Relaxed surfaces of LiFeSiO4 (Pnma)

Miller indices refer to the conventional cell with roughly a = 10.1 Å, b = 5.8 Å, c = 4.7 Å. A slab's termination, or an adsorbate's site, needn't be the most stable one. Unless it was free, the lattice is the bulk crystal's, which may come from another functional.

A (010) slab (8 Fe, 8 Li, 32 O and 8 Si atoms), relaxed in r2SCAN:
56
Lattice="4.7472 0 0 0 10.0572 0 0 0 25.7406" pbc="T T F"
Li 0.238 9.85 7.132
O 1.351 8.227 7.299
O 0.888 2.987 7.352
O 1.671 0.524 8.307
O 0.661 5.553 8.337
Si 0.181 4.003 8.383
O 3.784 8.942 8.367
Si 2.183 9.047 8.423
O 3.334 3.883 8.467
Fe 2.196 2.363 8.617
Fe 0.178 7.313 8.607
O 0.943 3.397 9.797
O 1.453 8.377 9.781
Li 2.347 5.002 9.862
Li 0.016 9.969 10.066
O 3.36 1.746 10.192
O 3.762 6.821 10.175
Si 2.646 0.945 11.44
O 1.041 1.003 11.387
Fe 4.729 2.768 11.393
O 3.803 4.494 11.416
O 1.323 6.046 11.369
Si 4.466 5.974 11.406
Fe 2.389 7.779 11.446
O 3.298 9.509 11.435
O 3.361 1.731 12.706
O 3.751 6.77 12.676
Li 2.358 4.961 12.808
Li 4.732 0.068 12.932
O 0.988 3.297 13.035
O 1.377 8.315 13.065
O 1.429 0.534 14.325
Fe 2.355 2.26 14.347
Si 0.272 4.083 14.302
O 0.924 5.576 14.307
Fe 0.015 7.307 14.294
Si 2.092 9.111 14.335
O 3.414 4.025 14.354
O 3.696 9.039 14.373
O 0.986 3.282 15.55
O 1.388 8.265 15.567
Li 2.389 5.117 15.674
Li 4.721 0.027 15.877
O 3.315 1.631 15.944
O 3.826 6.708 15.96
Fe 4.569 2.665 17.124
Fe 2.551 7.772 17.134
O 0.96 1.145 17.274
Si 4.556 6.039 17.318
Si 2.554 1.025 17.358
O 4.044 4.504 17.435
O 1.41 6.144 17.375
O 3.034 9.533 17.405
O 3.261 2.041 18.389
O 3.725 6.858 18.442
Li 2.612 5.236 18.609

A (010) slab (8 Fe, 8 Li, 32 O and 8 Si atoms), relaxed in r2SCAN with the first 22 atoms held:
56
Lattice="4.7472 0 0 0 10.0572 0 0 0 25.5434" pbc="T T F"
Si 2.651 0.946 11.42
O 1.049 1.011 11.42
Fe 0.021 2.75 11.42
O 3.849 4.474 11.42
O 1.325 6.04 11.42
Si 4.47 5.974 11.42
Fe 2.353 7.778 11.42
O 3.272 9.503 11.42
O 3.388 1.739 12.673
O 3.733 6.768 12.673
Li 0 0 12.87
Li 2.374 5.029 12.87
O 1.014 3.289 13.068
O 1.36 8.318 13.068
O 1.475 0.555 14.32
Fe 2.394 2.279 14.32
O 3.422 4.017 14.32
Si 0.278 4.083 14.32
O 0.898 5.583 14.32
Fe 4.726 7.308 14.32
O 3.698 9.046 14.32
Si 2.096 9.111 14.32
Li 2.15 4.722 7.096
Li 0.224 9.75 7.096
O 0.988 3.167 7.232
O 1.386 8.196 7.232
O 1.638 0.514 8.197
O 0.736 5.543 8.197
O 3.341 3.929 8.345
O 3.78 8.957 8.345
Si 0.197 4.009 8.368
Si 2.176 9.038 8.368
Fe 2.207 2.286 8.629
Fe 0.167 7.315 8.629
O 0.923 3.378 9.74
O 1.45 8.407 9.74
O 3.362 1.724 10.145
Li 2.377 4.916 10.075
O 3.758 6.753 10.145
Li 4.744 9.944 10.075
O 1.014 3.269 15.548
O 1.359 8.298 15.548
O 3.375 1.671 15.899
Li 2.378 5.019 15.91
O 3.745 6.7 15.899
Li 4.743 10.048 15.91
Fe 4.632 2.716 17.139
Fe 2.489 7.745 17.139
Si 2.615 1.031 17.287
O 1.023 1.207 17.264
O 4.083 4.499 17.272
Si 4.505 6.059 17.287
O 1.351 6.236 17.264
O 3.038 9.528 17.272
O 3.4 1.998 18.325
O 3.721 7.027 18.325

A (101) slab (12 Fe, 12 Li, 48 O and 12 Si atoms), relaxed in r2SCAN:
84
Lattice="5.8003 0 0 0 11.1213 0 0 0 27.019" pbc="T T F"
Li 0.192 1.679 7.291
Li 3.005 7.39 7.45
O 1.411 0.42 7.56
O 0.028 5.379 7.595
O 2.745 5.496 7.576
O 4.382 0.774 8.163
Fe 4.282 4.654 8.358
Si 1.359 5.794 8.432
O 4.318 8.164 8.535
O 1.474 7.423 8.676
Fe 4.385 10.095 8.671
O 5.611 2.938 8.871
O 3.126 3.063 8.992
Si 1.471 0.028 9.065
Si 4.326 1.98 9.279
O 2.702 10.11 9.52
O 0.236 10.104 9.555
O 1.401 5.058 9.895
O 4.319 5.73 9.914
Si 4.354 7.349 9.941
Fe 1.444 3.105 10.084
O 1.476 1.15 10.246
Fe 1.456 8.561 10.25
O 4.348 1.382 10.777
O 3.105 7.735 10.949
O 5.617 7.712 10.928
Li 0.055 0.041 11.397
Li 2.862 0.035 11.398
Li 2.871 5.573 11.371
Li 5.795 5.559 11.373
O 0.181 3.429 11.805
O 2.696 3.434 11.812
O 1.457 9.748 11.926
O 4.354 9.978 12.435
Fe 4.337 2.52 12.462
Fe 4.347 8.036 12.625
Si 1.437 3.819 12.816
O 4.339 6.038 12.792
O 1.437 5.441 12.937
O 3.099 0.994 13.278
O 5.605 0.994 13.269
Si 1.454 9.13 13.398
Si 4.354 11.086 13.62
O 0.199 8.101 13.741
O 2.705 8.101 13.75
O 4.338 3.654 14.081
O 1.439 3.057 14.227
Si 4.337 5.275 14.203
Fe 1.447 1.059 14.393
Fe 1.437 6.575 14.556
O 1.453 10.237 14.583
O 4.358 10.468 15.092
O 3.081 5.665 15.213
O 5.596 5.662 15.207
Li 2.893 3.537 15.645
Li 5.769 3.519 15.647
Li 2.955 9.053 15.621
Li 5.763 9.059 15.62
O 0.205 1.36 16.07
O 2.716 1.383 16.09
O 1.447 7.712 16.242
Fe 4.356 0.534 16.768
O 4.377 7.944 16.772
Fe 4.344 5.989 16.934
Si 1.454 1.746 17.078
O 1.42 3.365 17.104
O 4.302 4.037 17.123
O 3.137 10.112 17.464
O 5.602 10.106 17.498
Si 1.426 7.115 17.74
O 0.226 6.032 18.027
Si 4.371 9.067 17.954
O 2.711 6.157 18.148
O 4.374 1.671 18.343
Fe 1.485 10.121 18.347
O 1.417 0.931 18.483
Si 4.26 3.301 18.586
Fe 1.382 4.441 18.66
O 1.482 8.321 18.856
O 5.646 3.598 19.442
O 2.929 3.716 19.423
O 4.311 8.675 19.458
Li 0.104 1.704 19.568
Li 3.092 7.416 19.727

A (121) slab (20 Fe, 20 Li, 80 O and 20 Si atoms), relaxed in r2SCAN with the first 48 atoms held:
140
Lattice="11.126 0 0 4.0511 10.3573 0 0 0 26.0244" pbc="T T F"
O 2.529 5.12 10.931
O 5.019 3.871 11.045
O 7.727 4.623 11.038
Si 3.058 6.654 10.976
Fe 6.85 2.807 11.143
O 6.066 1.018 11.196
Fe 8.84 7.98 11.164
O 11.265 1.408 11.521
O 2.788 2.151 11.55
O 10.671 8.878 11.745
O 8.557 2.071 11.876
O 5.314 8.797 12.072
O 7.963 9.54 12.1
O 13.162 9.931 12.425
Fe 10.388 2.968 12.457
Fe 12.378 8.142 12.478
Si 5.044 4.295 12.646
O 11.501 6.326 12.583
O 3.083 7.077 12.576
O 5.574 5.829 12.69
O 8.852 6.997 12.903
Si 6.596 9.404 12.927
Li 0 0 13.012
Li 5.563 0 13.012
Li 2.026 5.179 13.012
Li 7.589 5.179 13.012
Si 8.581 0.953 13.098
O 6.326 3.36 13.121
O 9.604 4.528 13.334
O 12.094 3.28 13.448
O 3.676 4.032 13.441
Si 10.133 6.062 13.379
Fe 2.799 2.216 13.546
O 2.015 0.427 13.599
Fe 4.789 7.389 13.567
O 7.214 0.817 13.925
O 9.863 1.56 13.953
O 6.62 8.286 14.148
O 4.506 1.48 14.28
O 12.389 8.206 14.475
O 3.912 8.949 14.503
O 9.111 9.339 14.828
Fe 6.337 2.377 14.86
Fe 8.327 7.55 14.881
Si 12.119 3.703 15.049
O 7.45 5.734 14.986
O 10.158 6.486 14.979
O 12.648 5.238 15.093
O 5.9 3.226 7.015
O 0.801 0.732 7.291
O 13.365 9.948 7.307
O 6.021 0.606 7.561
O 8.437 7.7 7.699
O 13.682 6.934 7.846
O 11.162 8.118 7.935
Fe 9.683 9.128 7.868
Si 10.607 0.312 8.005
Fe 7.167 4.168 7.995
Li 8.038 0.863 8.089
Si 5.581 2.061 8.124
Si 13.216 5.464 8.133
Li 2.331 1.099 8.168
O 11.695 5.023 8.218
Li 10.134 6.469 8.175
Li 4.538 6.729 8.184
O 5.788 8.301 8.209
O 3.285 4.471 8.334
O 6.527 5.859 8.319
Si 7.082 7.399 8.524
O 8.994 4.447 8.613
Fe 12.831 8.604 8.593
O 9.91 1.717 8.662
O 4.174 1.995 8.921
Fe 10.861 3.281 8.884
O 6.804 2.635 9.177
O 14.729 9.642 9.359
O 1.451 2.673 9.519
O 9.344 9.397 9.741
O 11.992 10.137 9.695
O 2.1 0.185 10.038
Fe 3.362 3.5 10.03
Fe 5.214 8.823 10.002
Si 9.084 4.905 10.215
O 9.686 6.407 10.239
O 4.417 6.937 10.178
O 7.221 7.576 10.168
O 12.895 7.561 10.477
Li 4.043 0.535 10.55
Li 9.6 0.499 10.577
Si 10.661 10.004 10.554
Si 1.517 1.527 10.714
O 10.367 3.96 10.692
Li 11.58 5.943 10.715
Li 6.081 5.973 10.711
Li 3.597 4.413 15.309
Li 9.096 4.384 15.313
O 4.81 6.398 15.333
Si 13.66 8.83 15.31
Li 5.577 9.859 15.448
Si 4.516 0.354 15.471
O 2.282 2.796 15.547
Li 11.134 9.822 15.474
O 10.76 3.42 15.847
O 5.491 3.95 15.785
Si 6.093 5.452 15.81
O 7.956 2.781 15.856
Fe 9.963 1.535 16.023
Fe 11.815 6.858 15.994
O 13.077 10.173 15.986
O 3.185 0.22 16.329
O 5.833 0.96 16.283
O 13.726 7.684 16.505
O 0.448 0.715 16.665
O 8.373 7.722 16.847
Fe 4.316 7.076 17.14
O 11.003 8.362 17.103
Fe 2.346 1.753 17.432
O 6.184 5.91 17.412
O 5.267 8.64 17.363
Si 8.095 2.959 17.5
O 8.65 4.499 17.706
O 11.892 5.886 17.691
O 9.389 2.056 17.815
Li 10.639 3.629 17.84
Li 5.043 3.888 17.849
O 3.482 5.335 17.807
Si 1.961 4.894 17.891
Si 9.596 8.296 17.9
Li 12.846 9.257 17.857
Li 7.139 9.494 17.935
Fe 8.01 6.189 18.029
Si 4.57 10.045 18.019
O 4.015 2.24 18.09
Fe 5.494 1.23 18.157
O 1.495 3.423 18.178
O 6.74 2.657 18.326
O 9.156 9.752 18.464
O 1.812 0.409 18.717
O 14.376 9.625 18.733
O 9.277 7.131 19.009
